Relaxed structures from a DFT study of Cl on C's site next to interstitial F in SiC (P63mc); 4H polytype, on the C site with 4 Si at 1.88 to 1.90 Å

They can include metastable forms, forms that only their symmetry keeps from distorting, and reference structures, such as a clean host or a free molecule. Many lattices were held, and may come from another functional. Learned potentials proposed many of the starting structures, and made any amorphous part.

A supercell with the defect (79 C, 1 Cl, 1 F and 80 Si atoms), relaxed in r2SCAN:
161
Lattice="-6.1558 10.6622 0 7.6948 -2.6655 -10.0772 -12.3116 -5.3311 0" pbc="T T T"
Si -3.078 -0.019 -10.073
Si 0.03 -0.035 -10.075
Si -7.761 2.647 -10.075
Si 1.594 2.649 -10.052
Si 0.007 5.35 -10.069
Si 3.064 5.324 -10.076
Si 1.596 -2.674 -10.044
Si 4.603 -2.61 -10.035
Si -4.981 2.435 -9.902
Si -1.244 2.489 -9.944
Si -3.064 6.017 -9.827
C -6.155 -5.317 -8.2
C -3.079 -5.336 -8.199
C -7.702 -2.67 -8.194
C -4.619 -2.659 -8.201
C -1.542 -2.667 -8.199
C 1.503 -2.637 -8.157
C -9.242 -0.004 -8.186
C -6.181 -0.017 -8.19
C -3.076 0.001 -8.199
C 0.002 0.003 -8.186
C 3.077 0 -8.182
C -10.778 2.661 -8.195
C -7.715 2.651 -8.189
C 1.553 2.661 -8.167
C -6.15 5.33 -8.2
C -0.004 5.333 -8.181
C 4.649 -2.622 -8.147
C -4.683 2.619 -8.111
C -1.521 2.646 -8.147
C -3.078 5.299 -8.122
Si -4.628 -6.223 -7.58
Si -6.161 -3.551 -7.58
Si -3.078 -3.553 -7.582
Si -0.005 -3.545 -7.556
Si -7.712 -0.904 -7.553
Si -4.624 -0.881 -7.58
Si -1.534 -0.895 -7.561
Si -9.253 1.773 -7.555
Si -7.69 4.434 -7.582
Si -3.081 7.143 -7.607
Si 1.532 -0.885 -7.541
Si 4.626 -0.872 -7.543
Si -6.215 1.74 -7.502
Si -3.089 1.76 -7.541
Si 0.03 1.758 -7.522
Si 3.081 1.769 -7.545
Si -4.625 4.438 -7.546
Si -1.538 4.445 -7.543
Si 1.535 4.441 -7.55
Si -0.005 7.121 -7.547
C -9.239 -3.556 -5.656
C -3.082 -3.553 -5.693
C -6.166 -3.549 -5.693
C -10.775 -0.889 -5.656
C -7.701 -0.892 -5.659
C -4.619 -0.852 -5.706
C -1.541 -0.885 -5.671
C -12.316 1.775 -5.654
C -9.243 1.776 -5.658
C -3.079 1.784 -5.663
C -10.782 4.435 -5.691
C -7.673 4.426 -5.703
C -4.62 4.443 -5.663
C -1.535 4.443 -5.655
C -6.159 7.103 -5.667
C -3.08 7.125 -5.67
C -7.697 -6.206 -5.647
C 1.538 -0.881 -5.648
C -6.175 1.768 -5.636
C 0.001 1.775 -5.644
Si -6.155 -5.324 -5.066
Si -1.536 -2.666 -5.052
Si -4.632 -2.623 -5.13
Si -9.212 5.302 -5.13
Si -3.078 5.347 -5.052
Si -9.237 -5.327 -5.027
Si -10.772 -2.664 -5.03
Si -7.702 -2.67 -5.044
Si -12.312 0.001 -5.033
Si -9.237 -0.001 -5.033
Si -6.161 -0.002 -5.032
Si -3.076 0.007 -5.042
Si -0.003 -0.002 -5.028
Si -10.783 2.664 -5.043
Si -7.702 2.664 -5.034
Si -4.622 2.67 -5.039
Si -1.54 2.672 -5.031
Si -6.153 5.33 -5.044
Si -4.615 7.996 -5.043
Si -1.548 7.999 -5.043
C -4.669 -2.578 -3.289
C -9.194 5.251 -3.279
C -7.708 -2.672 -3.155
C -6.156 0.008 -3.153
C -3.076 0.014 -3.162
C -4.616 2.672 -3.161
C -6.148 5.327 -3.156
C -3.075 5.336 -3.159
C -7.678 8.004 -3.177
C -4.617 7.996 -3.151
C -9.229 -5.332 -3.14
C -10.775 -2.665 -3.145
C -12.31 0 -3.146
C -9.231 0 -3.146
C -0.002 0.002 -3.144
C -13.847 2.673 -3.149
C -10.778 2.66 -3.144
C -7.689 2.66 -3.148
C -1.539 2.671 -3.149
C -12.279 5.351 -3.142
Si -10.677 6.288 -2.843
Si -6.173 -1.769 -2.55
Si -9.228 3.537 -2.555
Si -10.778 -4.443 -2.518
Si -7.691 -4.442 -2.519
Si -12.314 -1.776 -2.518
Si -9.237 -1.779 -2.518
Si -3.08 -1.768 -2.529
Si -13.851 0.887 -2.527
Si -10.771 0.882 -2.518
Si -7.686 0.886 -2.51
Si -4.611 0.9 -2.523
Si -1.543 0.895 -2.51
Si -15.395 3.548 -2.523
Si -12.31 3.554 -2.522
Si -6.148 3.555 -2.521
Si -3.078 3.559 -2.524
Si -7.694 6.211 -2.54
Si -4.613 6.218 -2.526
Si -6.156 8.884 -2.526
F -9.498 6.984 -1.754
C -6.198 -1.782 -0.672
C -10.797 -4.443 -0.626
C -12.304 -1.769 -0.628
C -9.231 -1.785 -0.626
C -13.857 0.858 -0.632
C -10.764 0.885 -0.626
C -7.677 0.881 -0.62
C -4.612 0.933 -0.645
C -1.534 0.922 -0.622
C -15.404 3.539 -0.627
C -12.356 3.483 -0.616
C -9.226 3.529 -0.642
C -6.147 3.552 -0.621
C -3.077 3.556 -0.629
C -13.906 6.198 -0.612
C -7.62 6.197 -0.599
C -4.6 6.216 -0.626
C -6.152 8.885 -0.626
C -9.155 8.989 -0.625
Cl -10.963 6.086 -0.395
Si -13.845 -2.653 -0.008
Si -10.775 -2.665 -0.006
Si -7.692 -2.665 -0.002
Si -12.305 -0.003 -0.008
Si -9.216 -0.004 -0.004
Si -0.025 0.002 -0.005
Si -13.899 2.602 -0.001
Si -4.611 2.67 -0.002
Si -3.077 5.315 -0.003
